Relaxed point defects in SrGe2P2 (P42mc)

Each is one defect in a periodic cell, named by the atoms that it adds and removes. Nearby atoms may have rearranged, and its site needn't be the most stable one. Unless it was free, the lattice is the bulk crystal's, which may come from another functional.

One Ge vacancy (Ge23P24Sr12, charge +2), loosely relaxed in r2SCAN+rVV10:
59
Lattice="-7.5031 7.5031 0 -7.5031 0 -8.2751 -7.5031 -7.5031 8.2751" pbc="T T T"
P -9.409 1.709 -6.337
P -13.168 5.737 -6.151
P -9.366 -1.739 -6.112
Ge -9.889 3.7 -5.266
Ge -12.49 3.723 -5.231
Sr -7.563 -0.16 -4.183
Sr -15.001 -0.002 -4.087
Sr -11.159 7.255 -4.041
Sr -11.276 -0.084 -3.903
Ge -8.515 3.662 -3.16
Ge -16.24 3.733 -3.122
Ge -13.746 3.778 -3.146
P -16.681 -1.819 -1.988
P -9.239 -1.835 -1.957
P -5.714 -1.744 -1.994
P -16.734 1.795 -1.955
P -13.228 1.82 -2.007
P -9.036 1.75 -1.981
P -9.108 5.617 -2.023
P -13.302 -1.854 -1.946
Ge -11.151 2.41 -1.159
Ge -3.854 2.588 -1.244
Ge -11.174 4.963 -1.166
Ge -11.274 -5.058 -1.058
Ge -11.266 -2.522 -1.071
Sr -14.981 -0.004 0.039
Sr -0.05 -0.024 0.011
Sr -7.567 -0.126 0.139
Sr -7.505 -3.804 0.245
Sr -14.963 -3.739 0.273
Sr -7.63 3.764 0.373
Ge -3.899 1.201 0.844
Ge -3.776 -1.306 0.928
Ge -11.274 -1.312 1.03
Ge -18.747 -1.241 0.977
Ge -11.255 1.196 0.957
Ge -18.792 1.244 1.054
P -16.798 -1.752 2.129
P -5.683 -1.755 2.148
P -13.183 1.712 2.12
P -5.731 1.732 2.127
P -9.317 -1.749 2.17
P -16.817 1.696 2.152
P -9.351 1.694 2.169
P -13.196 -5.815 2.329
P -13.182 -1.777 2.276
Ge -9.946 -3.776 3.046
Ge -5.034 -3.784 3.048
Ge -9.998 3.724 3.066
Ge -12.489 -3.788 3.19
Sr -14.974 0.022 4.14
Sr -11.21 0.031 4.341
Ge -8.727 -3.758 5.111
Ge -6.265 -3.795 5.151
P -13.528 -3.86 5.352
P -9.397 -5.698 6.204
P -13.325 -1.916 6.239
P -5.806 -5.747 6.328
Ge -11.227 -2.391 7.132

One Ge vacancy (Ge23P24Sr12, charge -2), relaxed in r2SCAN+rVV10:
59
Lattice="-7.5031 7.5031 0 -7.5031 0 -8.2751 -7.5031 -7.5031 8.2751" pbc="T T T"
Sr -7.552 0.07 -8.189
P -13.36 5.696 -6.317
P -9.359 1.75 -6.156
P -9.357 -1.688 -6.099
Ge -12.619 3.729 -5.313
Ge -10.078 3.787 -5.275
Sr -7.489 -0.1 -4.106
Sr -11.243 0.026 -3.915
Sr -3.694 0.186 -3.83
Ge -8.621 3.689 -3.297
Ge -13.765 3.759 -3.164
Ge -16.246 3.746 -3.103
P -5.676 -1.779 -2.078
P -9.21 1.777 -2.083
P -13.223 -1.778 -2.042
P -16.781 1.806 -1.953
P -13.283 1.838 -1.984
P -5.777 1.854 -1.963
P -9.016 5.601 -1.978
P -13.281 -5.704 -1.863
P -16.604 -1.85 -1.884
P -9.186 -1.834 -1.904
Ge -11.139 5.018 -1.187
Ge -11.224 2.474 -1.138
Ge -3.742 2.527 -1.114
Ge -11.276 -4.976 -0.982
Ge -11.245 -2.442 -1.046
Sr -15.004 0.025 0.043
Sr -7.489 -0.031 0.02
Sr -7.531 3.678 0.122
Sr -15.015 -3.691 0.287
Sr -7.642 -3.755 0.378
Ge -3.755 -1.272 0.932
Ge -18.922 -1.104 0.895
Ge -11.238 1.209 0.946
Ge -3.775 1.229 0.94
Ge -11.405 -1.308 1.089
Ge -11.338 -6.052 1.227
P -13.441 -1.7 1.989
P -5.695 -1.779 2.098
P -9.285 1.761 2.09
P -9.379 -1.725 2.192
P -17.043 -1.641 2.156
P -5.698 1.644 2.158
P -13.134 1.714 2.18
P -16.773 1.783 2.191
P -13.233 -5.607 2.604
Ge -9.953 3.767 3.049
Ge -4.979 -3.775 3.053
Ge -10.189 -3.73 3.185
Sr -14.955 -0.073 4.057
Sr -7.505 -0.099 4.15
Sr -11.187 0.072 4.272
Ge -13.591 -4.092 4.557
Ge -8.66 -3.743 5.083
Ge -6.2 -3.777 5.17
P -12.986 -2.042 5.564
P -9.198 -5.678 6.308
Ge -11.245 -2.422 7.047

One Ge vacancy (Ge23P24Sr12, charge -4), loosely relaxed in r2SCAN+rVV10:
59
Lattice="-7.5031 7.5031 0 -7.5031 0 -8.2751 -7.5031 -7.5031 8.2751" pbc="T T T"
P -9.311 -1.706 -6.144
P -9.368 1.732 -6.132
P -13.204 5.765 -6.127
Ge -12.548 3.736 -5.259
Ge -10.008 3.75 -5.171
Sr -7.454 0.073 -4.174
Sr -11.236 0.019 -3.916
Ge -8.546 3.754 -3.213
Ge -13.77 3.741 -3.148
Ge -16.248 3.759 -3.138
P -16.693 -1.836 -1.957
P -13.261 -1.788 -1.976
P -9.245 -1.811 -1.957
P -5.797 -1.815 -1.99
P -16.724 1.82 -1.974
P -13.27 1.797 -1.995
P -9.186 1.83 -2.021
P -5.798 1.833 -2.05
P -9.173 5.676 -2.013
Ge -3.755 2.457 -1.193
Ge -11.222 5.032 -1.175
Ge -11.261 -5.046 -1.073
Ge -11.223 2.488 -1.127
Ge -11.262 -2.485 -1.035
Sr -22.425 0.015 0.021
Sr -7.522 0.02 0
Sr -7.345 3.767 0.002
Sr -15.011 -0.017 0.077
Sr -7.623 -3.754 0.347
Sr -14.887 -3.749 0.4
Ge -18.783 -1.249 0.944
Ge -3.74 -1.245 0.934
Ge -3.762 1.254 0.925
Ge -11.255 1.215 0.954
Ge -11.37 -1.307 1.098
Ge -18.865 1.275 1.054
P -13.31 -5.811 2.144
P -5.667 -1.697 2.142
P -9.319 1.723 2.121
P -5.699 1.697 2.128
P -16.858 1.76 2.141
P -13.171 1.761 2.149
P -9.347 -1.769 2.172
P -16.883 -1.737 2.162
P -13.334 -1.677 2.173
Ge -4.985 -3.73 3.031
Ge -9.946 3.762 3.009
Ge -10.256 -3.76 3.152
Sr -15.026 -0.014 4.101
Sr -7.564 -0.046 4.143
Sr -11.282 -7.314 4.306
Sr -11.335 -0.221 4.374
Ge -13.44 -3.752 4.541
Ge -8.699 -3.751 5.048
Ge -6.228 -3.73 5.134
P -9.17 -5.689 6.283
P -5.757 -5.689 6.254
P -13.308 -1.854 6.254
Ge -11.27 -2.494 7.132

One Ge vacancy (Ge23P24Sr12, charge +1, atomic moments summing to 0.5 μB), loosely relaxed in r2SCAN+rVV10:
59
Lattice="-7.5031 7.5031 0 -7.5031 0 -8.2751 -7.5031 -7.5031 8.2751" pbc="T T T"
Sr -14.998 7.494 -8.259
P -9.387 1.689 -6.23
P -9.344 -1.745 -6.118
P -13.18 5.756 -6.145
Ge -9.934 3.708 -5.251
Ge -12.515 3.73 -5.249
Sr -7.561 -0.127 -4.177
Sr -14.998 -0.014 -4.084
Sr -11.158 7.325 -4.011
Sr -11.262 -0.036 -3.933
Ge -8.582 3.735 -3.171
Ge -16.229 3.742 -3.123
Ge -13.743 3.779 -3.145
P -16.718 -1.836 -1.97
P -13.292 -1.84 -1.951
P -9.234 -1.822 -1.963
P -5.732 -1.741 -1.991
P -13.225 1.825 -1.999
P -9.044 1.798 -1.981
P -9.15 5.658 -1.991
P -16.709 1.807 -1.947
Ge -3.857 2.384 -1.364
Ge -11.25 -5.04 -1.062
Ge -11.258 -2.504 -1.074
Ge -11.152 2.431 -1.142
Ge -11.199 4.989 -1.136
Sr -14.988 -0.025 0.043
Sr -7.569 -0.111 0.137
Sr -15.051 -3.769 0.235
Sr -7.508 -3.803 0.263
Sr -7.598 3.782 0.321
Ge -3.826 1.234 0.839
Ge -18.76 -1.279 0.94
Ge -3.763 -1.269 0.948
Ge -11.267 -1.304 1.03
Ge -18.784 1.227 1.032
Ge -11.246 1.201 0.966
P -16.824 -1.754 2.134
P -13.177 1.713 2.129
P -5.713 1.733 2.089
P -13.199 -1.765 2.223
P -9.331 -1.774 2.198
P -5.675 -1.742 2.158
P -16.832 1.688 2.175
P -9.335 1.692 2.172
P -13.195 -5.826 2.294
Ge -5.014 -3.776 3.043
Ge -9.99 -3.796 3.088
Ge -9.981 3.726 3.062
Ge -12.56 -3.78 3.162
Sr -14.967 0.004 4.161
Sr -11.219 -0.02 4.386
Ge -8.703 -3.767 5.131
Ge -6.24 -3.78 5.142
P -13.667 -3.851 5.281
P -13.303 -1.933 6.206
P -9.205 -5.705 6.288
P -5.767 -5.727 6.315
Ge -11.244 -2.565 7.143

One Ge vacancy (Ge23P24Sr12, charge -1, atomic moments summing to 0.5 μB), relaxed in r2SCAN+rVV10:
59
Lattice="-7.5031 7.5031 0 -7.5031 0 -8.2751 -7.5031 -7.5031 8.2751" pbc="T T T"
Sr -7.577 0.077 -8.158
P -13.358 5.687 -6.33
P -9.367 -1.693 -6.089
P -9.387 1.74 -6.146
Ge -12.628 3.726 -5.314
Ge -10.094 3.782 -5.276
Sr -7.498 -0.132 -4.103
Sr -11.243 0.025 -3.901
Sr -3.711 0.189 -3.829
Ge -8.628 3.682 -3.304
Ge -13.763 3.759 -3.159
Ge -16.247 3.756 -3.093
P -5.662 -1.785 -2.065
P -9.201 1.775 -2.079
P -13.248 -1.801 -1.966
P -13.281 1.834 -1.978
P -5.802 1.876 -1.969
P -8.988 5.601 -1.991
P -13.258 -5.735 -1.869
P -16.595 -1.839 -1.893
P -9.211 -1.819 -1.911
P -16.76 1.829 -1.913
Ge -11.119 5.017 -1.179
Ge -11.216 2.469 -1.145
Ge -3.766 2.557 -1.13
Ge -11.272 -4.986 -0.956
Ge -11.245 -2.457 -1.019
Sr -7.478 -0.039 0.013
Sr -15.014 0.035 0.079
Sr -7.6 3.663 0.199
Sr -7.595 -3.759 0.341
Sr -15.06 -3.73 0.295
Ge -18.945 -1.104 0.85
Ge -3.757 -1.267 0.932
Ge -3.797 1.243 0.931
Ge -11.247 1.223 0.955
Ge -11.342 -1.297 1.111
Ge -11.336 -6.066 1.24
P -13.359 -1.761 2.08
P -5.691 -1.773 2.109
P -17.053 -1.668 2.093
P -9.298 1.754 2.115
P -9.338 -1.722 2.206
P -5.714 1.644 2.161
P -13.139 1.728 2.192
P -16.762 1.774 2.185
P -13.265 -5.64 2.567
Ge -4.993 -3.759 3.076
Ge -9.965 3.768 3.066
Ge -10.136 -3.735 3.162
Sr -14.983 -0.004 4.093
Sr -7.48 -0.093 4.17
Sr -11.127 0.228 4.298
Ge -13.625 -4.159 4.496
Ge -8.66 -3.741 5.097
Ge -6.203 -3.786 5.203
P -12.918 -2.063 5.271
P -9.217 -5.667 6.314
Ge -11.269 -2.392 6.933

One Ge vacancy (Ge23P24Sr12, charge -3, atomic moments summing to 0.5 μB), loosely relaxed in r2SCAN+rVV10:
59
Lattice="-7.5031 7.5031 0 -7.5031 0 -8.2751 -7.5031 -7.5031 8.2751" pbc="T T T"
P -9.36 1.753 -6.173
P -13.292 5.708 -6.238
P -9.349 -1.674 -6.106
Ge -12.589 3.72 -5.286
Ge -10.047 3.768 -5.22
Sr -7.486 -0.022 -4.139
Sr -11.24 0.043 -3.927
Sr -3.744 0.19 -3.918
Ge -8.572 3.712 -3.268
Ge -13.772 3.755 -3.154
Ge -16.252 3.744 -3.119
P -5.711 -1.774 -2.072
P -9.207 1.79 -2.069
P -5.772 1.871 -2.08
P -13.212 -1.75 -2.029
P -16.77 1.79 -1.984
P -13.294 1.835 -1.965
P -9.091 5.618 -1.985
P -13.286 -5.661 -1.934
P -16.623 -1.857 -1.899
P -9.194 -1.846 -1.894
Ge -3.748 2.481 -1.174
Ge -11.177 5.019 -1.184
Ge -11.227 2.476 -1.128
Ge -11.272 -5.014 -1.03
Ge -11.246 -2.465 -1.03
Sr -14.951 -7.477 0.034
Sr -7.486 0.001 -0.005
Sr -7.379 3.746 -0.005
Sr -14.993 -0.01 0.08
Sr -14.968 -3.727 0.349
Sr -7.657 -3.746 0.382
Ge -3.754 -1.262 0.928
Ge -18.845 -1.193 0.927
Ge -3.771 1.237 0.917
Ge -11.242 1.209 0.959
Ge -11.366 -6.153 1.128
Ge -11.39 -1.313 1.107
P -5.698 -1.757 2.095
P -13.382 -1.718 2.12
P -5.691 1.656 2.145
P -9.279 1.762 2.073
P -16.962 -1.682 2.177
P -9.387 -1.745 2.225
P -13.139 1.723 2.194
P -16.843 1.789 2.178
P -13.292 -5.736 2.335
Ge -4.974 -3.753 3.043
Ge -9.94 3.772 3.019
Ge -10.242 -3.74 3.214
Sr -7.545 -0.068 4.147
Sr -15.009 -0.038 4.102
Sr -11.293 -0.098 4.347
Ge -13.489 -3.867 4.469
Ge -8.668 -3.753 5.078
Ge -6.206 -3.727 5.15
P -13.207 -1.917 6.039
P -9.179 -5.705 6.288
Ge -11.236 -2.46 7.104

One P vacancy (Ge24P23Sr12, charge -1), relaxed in r2SCAN+rVV10:
59
Lattice="-7.5031 7.5031 0 -7.5031 0 -8.2751 -7.5031 -7.5031 8.2751" pbc="T T T"
P -9.422 1.738 -6.194
P -13.206 5.829 -6.167
P -9.359 -1.682 -6.135
Ge -12.586 3.771 -5.322
Ge -10.049 3.742 -5.219
Sr -7.553 0.012 -4.207
Sr -15.03 0.017 -4.11
Sr -11.268 0.066 -3.971
Sr -11.16 7.423 -4.001
Ge -16.241 3.792 -3.16
Ge -13.767 3.834 -3.189
Ge -8.647 3.804 -3.229
Ge -6.171 3.47 -2.898
P -13.248 -5.66 -1.984
P -16.733 -1.831 -1.974
P -13.276 -1.774 -1.962
P -9.235 -1.771 -2
P -5.777 -1.694 -2.016
P -16.687 1.857 -1.979
P -13.28 1.88 -2.021
P -9.145 1.87 -2.001
P -9.226 5.687 -1.976
Ge -3.835 2.24 -1.525
Ge -11.228 -4.997 -1.1
Ge -11.245 -2.451 -1.088
Ge -11.219 2.481 -1.136
Ge -11.258 5.047 -1.116
Sr -22.448 0.032 -0.017
Sr -15.003 -0.007 0.041
Sr -7.604 -0.021 0.083
Sr -7.503 -3.767 0.231
Sr -7.604 3.863 0.227
Sr -15.069 -3.759 0.254
Ge -3.806 1.316 0.777
Ge -18.752 -1.304 0.91
Ge -3.791 -1.186 0.948
Ge -11.267 -1.258 1.02
Ge -18.759 1.219 0.965
Ge -11.276 1.245 0.971
P -5.752 1.767 1.995
P -16.813 1.693 2.132
P -13.158 -5.805 2.213
P -13.174 -1.767 2.214
P -16.845 -1.743 2.158
P -9.317 -1.746 2.164
P -5.697 -1.685 2.158
P -13.202 1.745 2.151
P -9.353 1.742 2.152
Ge -5.021 -3.727 3.028
Ge -9.994 3.782 3.028
Ge -9.977 -3.789 3.053
Ge -12.53 -3.789 3.182
Sr -14.97 -0.086 4.198
Sr -11.26 -0.083 4.465
Ge -8.674 -3.755 5.118
Ge -6.217 -3.717 5.134
P -9.042 -5.686 6.307
P -13.276 -1.863 6.28
Ge -11.246 -2.668 7.145

One interstitial Sr atom (Ge24P24Sr13, charge +2), loosely relaxed in r2SCAN+rVV10:
61
Lattice="-7.5031 7.5031 0 -7.5031 0 -8.2751 -7.5031 -7.5031 8.2751" pbc="T T T"
Sr -7.549 0.011 -8.214
P -13.225 5.783 -6.18
P -9.306 -1.71 -6.103
P -9.377 1.724 -6.053
Ge -12.575 3.757 -5.276
Ge -10.076 3.763 -5.122
Sr -7.485 -0.019 -4.11
Sr -3.744 -0.116 -3.864
Sr -11.219 0.029 -3.932
Ge -16.174 3.751 -3.195
Ge -13.722 3.753 -3.163
Ge -8.754 3.751 -3.118
P -16.772 -1.746 -2.129
P -13.228 -1.795 -2.021
P -9.099 -1.809 -2.011
P -5.751 -1.814 -1.985
P -16.582 1.796 -2.025
P -13.245 1.799 -2.027
P -9.198 1.791 -1.996
P -5.9 1.801 -1.96
P -9.203 5.683 -1.944
Ge -11.117 -2.422 -1.215
Ge -18.606 2.392 -1.22
Ge -3.848 2.42 -1.247
Ge -11.229 2.458 -1.131
Ge -11.234 4.999 -1.09
Sr -14.922 0.011 0.026
Sr -16.607 -3.694 0.149
Sr -7.481 -0.001 0.05
Sr -7.385 -3.746 0.187
Sr -13.335 -3.795 0.27
Sr -7.549 3.76 0.259
Ge -3.77 1.243 0.946
Ge -11.168 -1.259 0.973
Ge -3.728 -1.259 0.985
Ge -18.785 -1.245 0.956
Ge -18.661 1.239 0.984
Ge -11.23 1.24 0.955
P -9.204 -1.743 2.076
P -16.685 1.724 2.05
P -13.155 1.723 2.132
P -9.302 1.719 2.131
P -5.698 1.732 2.109
P -5.65 -1.705 2.172
P -16.904 -1.68 2.27
P -13.014 -1.711 2.324
P -12.987 -5.825 2.358
Ge -9.795 -3.764 2.98
Ge -4.984 -3.751 3.016
Ge -9.953 3.749 3.022
Ge -12.299 -3.76 3.251
Sr -14.977 0.026 4.141
Sr -7.455 0.002 4.108
Sr -11.181 0.084 4.265
Ge -6.201 -3.771 5.117
Ge -8.656 -3.744 5.084
Ge -13.799 -3.744 5.155
P -9.256 -5.718 6.17
P -13.2 1.745 6.233
P -13.426 -1.784 6.323
Ge -11.357 -2.384 7.008

One interstitial Ge atom (Ge25P24Sr12, charge +2), loosely relaxed in r2SCAN+rVV10:
61
Lattice="-7.5031 7.5031 0 -7.5031 0 -8.2751 -7.5031 -7.5031 8.2751" pbc="T T T"
Sr -7.527 0.009 -8.227
P -9.318 -1.717 -6.107
P -9.378 1.705 -6.078
P -13.197 5.822 -6.136
Ge -12.546 3.771 -5.265
Ge -10.03 3.758 -5.195
Sr -14.976 0.005 -4.152
Sr -7.5 0.015 -4.109
Sr -3.74 -0.106 -3.875
Sr -11.23 0.068 -3.936
Ge -16.171 3.746 -3.183
Ge -13.718 3.758 -3.154
Ge -8.761 3.756 -3.135
P -16.759 -1.787 -2.077
P -13.283 -1.83 -1.951
P -9.11 -1.813 -1.994
P -5.768 -1.804 -1.979
P -16.62 1.789 -2.02
P -13.265 1.803 -2.006
P -9.206 1.806 -1.988
P -5.819 1.807 -1.979
P -9.211 5.689 -1.955
Ge -11.166 -2.462 -1.277
Ge -18.676 2.44 -1.271
Ge -3.777 2.452 -1.161
Ge -11.242 2.471 -1.124
Ge -11.246 5.015 -1.094
Sr -14.955 -0.002 0.027
Sr -7.47 0.01 0.049
Sr -15.891 -3.757 0.135
Sr -7.422 -3.749 0.215
Sr -7.555 3.759 0.262
Ge -12.895 -3.737 0.423
Ge -11.206 -1.226 0.899
Ge -18.708 1.217 0.902
Ge -18.768 -1.265 0.962
Ge -3.752 -1.267 0.995
Ge -3.773 1.23 0.955
Ge -11.245 1.265 0.971
P -13.128 -5.668 2.099
P -13.13 -1.832 2.101
P -9.302 -1.718 2.103
P -16.789 1.71 2.075
P -9.305 1.721 2.135
P -5.695 1.744 2.127
P -16.865 -1.696 2.212
P -5.674 -1.736 2.184
P -13.157 1.688 2.188
Ge -9.869 -3.76 2.976
Ge -9.955 3.749 3.039
Ge -4.992 -3.769 3.064
Ge -12.372 -3.756 3.24
Sr -15.001 -0.009 4.154
Sr -11.18 0.019 4.314
Ge -8.702 -3.751 5.072
Ge -6.247 -3.764 5.137
Ge -13.803 -3.735 5.194
P -9.266 -5.722 6.171
P -5.783 -5.696 6.323
P -13.309 -1.766 6.285
Ge -11.277 -2.462 7.112

One interstitial Ge atom (Ge25P24Sr12, charge +4), loosely relaxed in r2SCAN+rVV10:
61
Lattice="-7.5031 7.5031 0 -7.5031 0 -8.2751 -7.5031 -7.5031 8.2751" pbc="T T T"
P -13.172 5.894 -6.194
P -9.417 1.707 -6.121
P -9.386 -1.655 -6.024
Ge -12.551 3.829 -5.442
Ge -10.029 3.775 -5.33
Sr -7.551 0.027 -4.276
Sr -15.009 0.05 -4.091
Sr -11.213 -0.155 -3.829
Ge -13.762 3.745 -3.325
Ge -16.235 3.771 -3.154
Ge -8.776 3.9 -3.239
P -13.158 1.87 -2.11
P -16.71 -1.763 -2.045
P -9.203 -1.785 -1.986
P -5.392 0.034 -2.049
P -16.665 1.845 -1.978
P -8.998 1.909 -2.047
P -9.316 5.807 -2.04
P -13.278 -1.799 -1.939
P -5.867 -2.076 -1.668
Ge -6.323 2.018 -1.454
Ge -11.229 -5.002 -1.16
Ge -3.588 2.49 -1.185
Ge -11.231 -2.476 -1.089
Ge -11.137 2.443 -1.093
Ge -11.182 4.935 -1.013
Sr -15.039 -7.383 0.006
Sr -14.943 0.034 -0.01
Sr -14.929 -3.673 0.239
Sr -7.649 -3.769 0.328
Sr -7.776 -0.147 0.254
Sr -7.838 4.021 0.391
Ge -18.731 -1.236 0.876
Ge -3.757 1.219 0.88
Ge -18.745 1.269 0.902
Ge -11.254 -1.278 1.017
Ge -3.776 -1.239 1.003
Ge -11.258 1.218 0.982
P -5.813 1.889 1.737
P -16.782 -1.751 2.033
P -13.163 -5.762 2.124
P -16.796 1.72 2.083
P -13.203 1.794 2.073
P -13.167 -1.74 2.241
P -9.351 -1.727 2.233
P -5.687 -1.614 2.212
P -9.36 1.776 2.169
Ge -12.43 -3.799 3.045
Ge -9.931 -3.783 3.049
Ge -5.047 -3.697 3.013
Ge -10.041 3.788 3.077
Sr -18.521 -0.006 3.965
Sr -14.927 0.048 4.097
Sr -11.202 0.04 4.354
Ge -13.808 -3.539 5.037
Ge -8.662 -3.677 5.08
Ge -6.221 -3.711 5.116
P -5.762 -5.679 6.248
P -9.14 -5.648 6.196
P -13.357 -1.779 6.38
Ge -11.245 -2.457 7.061

One interstitial Ge atom (Ge25P24Sr12, charge -2), loosely relaxed in r2SCAN+rVV10:
61
Lattice="-7.5031 7.5031 0 -7.5031 0 -8.2751 -7.5031 -7.5031 8.2751" pbc="T T T"
P -9.341 -1.74 -6.15
P -13.364 5.914 -6.25
P -9.418 1.803 -6.047
Ge -12.879 3.772 -5.485
Ge -10.466 3.74 -5.242
Sr -7.489 0.267 -4.211
Sr -11.235 -0.034 -3.9
Sr -3.747 -0.012 -3.92
Ge -13.81 3.751 -3.25
Ge -16.262 3.746 -3.189
Ge -9.204 3.75 -3.197
P -5.812 -1.825 -2.065
P -13.291 1.806 -2.089
P -16.742 -1.846 -2.022
P -9.226 -1.811 -2.05
P -16.721 1.805 -2.03
P -9.307 1.822 -1.964
P -5.718 1.779 -1.972
P -13.264 -5.725 -1.894
P -13.265 -1.835 -1.923
P -9.333 5.673 -1.949
Ge -11.215 -5.039 -1.067
Ge -11.206 -2.48 -1.076
Ge -11.326 2.442 -1.055
Ge -11.347 5.012 -1.056
Ge -3.715 2.414 -1.037
Sr -7.504 -0.016 -0.061
Sr -14.987 -0.016 -0.025
Sr -0.091 -0.006 -0.001
Sr -7.612 3.741 0.048
Sr -14.916 3.734 0.112
Sr -14.929 -3.754 0.326
Ge -11.15 -1.276 1.025
Ge -3.827 -1.265 1.021
Ge -18.8 -1.229 1.005
Ge -18.635 1.207 0.995
Ge -11.299 1.181 1.01
Ge -3.84 1.195 1.042
P -9.081 -1.709 1.986
P -16.599 1.603 2.039
P -5.915 1.65 1.985
P -9.344 1.706 2.113
P -13.009 -5.727 2.212
P -13.043 -1.86 2.234
P -16.924 -1.848 2.209
P -5.714 -1.787 2.221
P -13.215 1.659 2.211
Ge -9.605 -3.796 2.871
Ge -9.988 3.731 3.007
Ge -12.028 -3.792 3.08
Ge -5.018 -3.814 3.092
Ge -15.018 -3.835 3.403
Sr -15.01 -0.37 4.089
Sr -7.528 -0.018 4.118
Sr -11.296 -0.027 4.409
Ge -13.344 -3.783 5.101
Ge -8.671 -3.779 5.109
Ge -6.22 -3.794 5.208
P -9.235 -5.722 6.223
P -13.228 -1.84 6.314
Ge -11.224 -2.51 7.242

One interstitial Ge atom (Ge25P24Sr12, charge +1, atomic moments summing to 0.5 μB), loosely relaxed in r2SCAN+rVV10:
61
Lattice="-7.5031 7.5031 0 -7.5031 0 -8.2751 -7.5031 -7.5031 8.2751" pbc="T T T"
P -13.191 5.811 -6.156
P -9.308 -1.713 -6.119
P -9.391 1.695 -6.054
Ge -12.556 3.766 -5.262
Ge -10.045 3.751 -5.169
Sr -14.955 0.014 -4.15
Sr -7.497 -0.013 -4.112
Sr -11.225 0.009 -3.91
Sr -11.232 7.4 -3.888
Ge -16.188 3.749 -3.171
Ge -13.732 3.757 -3.155
Ge -8.752 3.757 -3.128
P -16.772 -1.775 -2.118
P -13.247 -1.793 -2.001
P -9.135 -1.799 -2.013
P -5.751 -1.802 -1.99
P -16.637 1.784 -2.031
P -13.258 1.812 -1.997
P -9.199 1.804 -1.988
P -5.845 1.805 -1.98
P -9.194 5.696 -1.953
Ge -11.186 -5.031 -1.196
Ge -11.183 -2.483 -1.194
Ge -3.798 2.44 -1.188
Ge -11.232 2.476 -1.123
Ge -11.232 5.015 -1.102
Sr -14.996 -7.43 0.048
Sr -14.936 -0.046 0.011
Sr -7.482 -0.002 0.034
Sr -16.135 -3.741 0.123
Sr -7.421 -3.76 0.185
Sr -7.547 3.771 0.252
Ge -13.199 -3.771 0.525
Ge -11.181 -1.244 0.921
Ge -18.674 1.234 0.919
Ge -18.754 -1.252 0.951
Ge -3.744 -1.267 0.985
Ge -11.224 1.248 0.962
Ge -3.775 1.231 0.953
P -9.251 -1.714 2.097
P -16.725 1.712 2.053
P -9.294 1.732 2.129
P -5.7 1.744 2.116
P -13.071 -5.719 2.172
P -13.084 -1.8 2.156
P -16.88 -1.695 2.246
P -5.666 -1.736 2.166
P -13.14 1.69 2.169
Ge -9.823 -3.761 2.955
Ge -9.951 3.755 3.035
Ge -4.992 -3.767 3.058
Ge -12.324 -3.755 3.234
Sr -14.963 0.003 4.144
Sr -11.169 0.068 4.314
Ge -8.677 -3.752 5.059
Ge -6.221 -3.76 5.157
Ge -13.796 -3.739 5.166
P -9.277 -5.73 6.142
P -13.335 -1.776 6.296
P -13.247 1.78 6.28
Ge -11.293 -2.449 7.082

One interstitial Ge atom (Ge25P24Sr12, charge -1, atomic moments summing to 0.5 μB), loosely relaxed in r2SCAN+rVV10:
61
Lattice="-7.5031 7.5031 0 -7.5031 0 -8.2751 -7.5031 -7.5031 8.2751" pbc="T T T"
P -13.359 5.901 -6.247
P -9.349 -1.734 -6.131
P -9.412 1.812 -6.085
Ge -12.884 3.757 -5.484
Ge -10.47 3.738 -5.266
Sr -7.505 0.181 -4.175
Sr -11.243 -0.055 -3.882
Sr -3.752 -0.023 -3.891
Ge -16.264 3.735 -3.178
Ge -13.81 3.737 -3.246
Ge -9.228 3.747 -3.208
P -5.804 -1.838 -2.067
P -13.287 1.797 -2.086
P -16.738 -1.85 -2.012
P -9.226 -1.825 -2.027
P -16.72 1.795 -2.016
P -9.299 1.808 -1.984
P -5.738 1.776 -1.982
P -9.322 5.666 -1.953
P -13.27 -5.729 -1.904
P -13.266 -1.839 -1.926
Ge -11.221 -5.048 -1.073
Ge -11.217 -2.499 -1.077
Ge -11.319 2.434 -1.067
Ge -3.722 2.424 -1.066
Ge -11.336 5.004 -1.057
Sr -7.501 -0.021 -0.051
Sr -14.974 -0.025 -0.013
Sr -0.097 -0.006 0.009
Sr -7.612 3.732 0.049
Sr -14.924 3.734 0.111
Sr -14.934 -3.761 0.273
Ge -11.155 -1.278 1.01
Ge -3.817 -1.275 1.02
Ge -18.805 -1.239 1.001
Ge -18.645 1.215 1.001
Ge -11.285 1.191 1.005
Ge -3.827 1.198 1.009
P -9.108 -1.692 2.013
P -16.607 1.614 2.034
P -5.88 1.632 2.003
P -9.331 1.716 2.111
P -13.006 -5.725 2.235
P -16.921 -1.839 2.22
P -13.027 -1.832 2.243
P -5.721 -1.786 2.205
P -13.201 1.665 2.199
Ge -9.604 -3.787 2.872
Ge -9.989 3.731 3.017
Ge -12.026 -3.782 3.081
Ge -5.019 -3.809 3.081
Ge -15.023 -3.778 3.378
Sr -15.006 -0.236 4.128
Sr -7.526 -0.014 4.126
Sr -11.274 -0.026 4.419
Ge -13.339 -3.774 5.102
Ge -8.67 -3.774 5.106
Ge -6.22 -3.793 5.197
P -9.234 -5.719 6.216
P -13.248 -1.837 6.326
Ge -11.228 -2.512 7.232
